Relaxed point defects in MgAl2C2 (P-3m1)

Each is one defect in a periodic cell, named by the atoms that it adds and removes. Nearby atoms may have rearranged, and its site needn't be the most stable one. Unless it was free, the lattice is the bulk crystal's, which may come from another functional.

Be in place of one Al atom (Al71BeC72Mg36, charge -1), relaxed in r2SCAN+rVV10:
180
Lattice="10.1096 -5.8368 -5.7725 0 11.6736 -5.7725 10.1096 5.8368 5.7725" pbc="T T T"
Al 10.11 3.895 -9.522
Al 8.507 6.857 -9.472
Al 11.712 6.857 -9.471
Al 10.11 1.943 -7.795
Al 8.431 4.888 -7.804
Al 11.79 4.887 -7.803
Al 6.763 7.776 -7.803
Al 13.458 7.776 -7.803
Be 10.107 7.781 -7.693
C 10.11 -1.94 -7.36
C 8.423 0.973 -7.339
C 11.797 0.973 -7.339
C 6.743 3.899 -7.339
C 10.11 3.891 -7.337
C 13.479 3.898 -7.338
C 5.062 6.81 -7.338
C 8.484 6.845 -7.347
C 11.739 6.843 -7.347
C 15.16 6.809 -7.338
C 3.368 9.728 -7.339
C 6.739 9.73 -7.337
C 10.11 9.664 -7.346
C 13.481 9.73 -7.337
C 16.853 9.728 -7.339
Mg 10.111 5.922 -5.856
Mg 8.498 8.715 -5.855
Mg 11.721 8.713 -5.857
Mg 10.111 -5.811 -5.77
Mg 8.446 -2.93 -5.77
Mg 11.773 -2.931 -5.77
Mg 8.43 2.926 -5.784
Mg 11.79 2.926 -5.784
Mg 6.745 5.839 -5.784
Mg 13.475 5.839 -5.784
Mg 5.064 8.756 -5.785
Mg 15.156 8.757 -5.785
Mg 10.11 -0.045 -5.748
Mg 3.331 11.696 -5.748
Mg 16.888 11.696 -5.748
C 10.109 -3.892 -4.392
C 8.438 -0.988 -4.21
C 11.781 -0.988 -4.21
C 6.743 1.94 -4.222
C 10.11 1.95 -4.22
C 13.476 1.94 -4.222
C 5.053 4.862 -4.223
C 8.418 4.865 -4.224
C 11.801 4.865 -4.223
C 15.166 4.862 -4.223
C 3.367 7.787 -4.223
C 6.738 7.775 -4.223
C 10.11 7.782 -4.22
C 13.482 7.775 -4.224
C 16.853 7.787 -4.222
C 1.679 10.719 -4.21
C 5.059 10.698 -4.22
C 8.429 10.705 -4.223
C 11.79 10.705 -4.223
C 15.161 10.698 -4.221
C 18.54 10.719 -4.21
Al 5.056 0.972 -3.758
Al 8.43 0.963 -3.756
Al 11.79 0.963 -3.756
Al 15.163 0.971 -3.758
Al 3.369 3.891 -3.761
Al 6.739 3.888 -3.762
Al 10.11 3.906 -3.777
Al 13.481 3.888 -3.762
Al 16.85 3.891 -3.761
Al 1.684 6.811 -3.758
Al 5.051 6.81 -3.762
Al 8.426 6.81 -3.768
Al 11.794 6.81 -3.767
Al 15.168 6.81 -3.762
Al 18.535 6.811 -3.759
Al 3.364 9.736 -3.756
Al 6.752 9.72 -3.777
Al 10.11 9.727 -3.767
Al 13.467 9.72 -3.777
Al 16.855 9.737 -3.756
Al 5.045 12.647 -3.756
Al 8.422 12.649 -3.762
Al 11.797 12.649 -3.762
Al 15.175 12.647 -3.756
Al 10.11 -2.042 -3.698
Al 6.743 -1.947 -3.75
Al 13.476 -1.948 -3.75
Al 5.053 -0.97 -2.023
Al 8.442 -0.988 -2.031
Al 11.778 -0.988 -2.031
Al 15.168 -0.97 -2.023
Al 3.371 1.947 -2.033
Al 6.743 1.944 -2.031
Al 13.478 1.944 -2.031
Al 16.85 1.947 -2.033
Al 10.11 1.953 -2.035
Al 1.686 4.865 -2.033
Al 5.053 4.864 -2.034
Al 8.425 4.866 -2.038
Al 11.796 4.866 -2.038
Al 15.167 4.864 -2.033
Al 18.535 4.865 -2.033
Al 3.369 7.786 -2.032
Al 6.741 7.782 -2.038
Al 10.111 7.784 -2.038
Al 13.48 7.783 -2.039
Al 16.852 7.787 -2.032
Al 5.061 10.699 -2.036
Al 8.427 10.702 -2.038
Al 11.795 10.702 -2.038
Al 15.161 10.699 -2.036
Al 6.737 13.62 -2.031
Al 10.11 13.622 -2.034
Al 13.484 13.62 -2.031
C 1.689 0.972 -1.588
C 5.056 0.977 -1.566
C 8.429 0.97 -1.566
C 11.791 0.97 -1.566
C 15.165 0.977 -1.567
C 18.532 0.973 -1.588
C 3.37 3.892 -1.569
C 6.74 3.892 -1.57
C 10.11 3.898 -1.569
C 13.481 3.892 -1.57
C 16.85 3.892 -1.569
C 5.055 6.811 -1.57
C 8.426 6.812 -1.57
C 11.795 6.812 -1.57
C 15.166 6.811 -1.57
C 6.745 9.727 -1.57
C 10.111 9.729 -1.57
C 13.476 9.727 -1.57
C 8.425 12.648 -1.57
C 11.796 12.649 -1.569
C 10.111 15.567 -1.57
Mg 6.744 -0.007 -0.012
Mg 10.11 -0.005 -0.012
Mg 13.476 -0.008 -0.012
Mg 5.047 2.916 -0.008
Mg 8.425 2.92 -0.012
Mg 11.795 2.92 -0.012
Mg 15.173 2.916 -0.007
Mg 3.364 5.832 -0.008
Mg 6.739 5.837 -0.012
Mg 10.11 5.839 -0.014
Mg 13.481 5.837 -0.012
Mg 16.856 5.832 -0.008
Mg 5.056 8.754 -0.012
Mg 8.426 8.755 -0.014
Mg 11.794 8.755 -0.014
Mg 15.164 8.755 -0.012
Mg 6.741 11.673 -0.012
Mg 10.11 11.675 -0.012
Mg 13.479 11.673 -0.012
Mg 8.427 14.601 -0.008
Mg 11.793 14.601 -0.008
C 6.734 1.945 1.55
C 10.11 1.947 1.549
C 5.054 4.863 1.548
C 8.424 4.861 1.542
C 11.795 4.861 1.542
C 15.165 4.863 1.548
C 6.737 7.783 1.543
C 10.11 7.782 1.543
C 13.483 7.783 1.542
C 8.422 10.702 1.543
C 11.797 10.702 1.542
C 10.11 13.619 1.548
C 3.35 1.94 1.563
C 13.485 1.945 1.55
C 16.869 1.941 1.563
Al 6.739 3.891 2.013
Al 10.11 3.893 2.011
Al 13.481 3.891 2.014
Al 8.423 6.809 2.011
Al 11.797 6.809 2.011
Al 10.11 9.731 2.011
Al 8.425 4.865 3.739
Al 11.796 4.865 3.739
Al 10.11 7.783 3.742
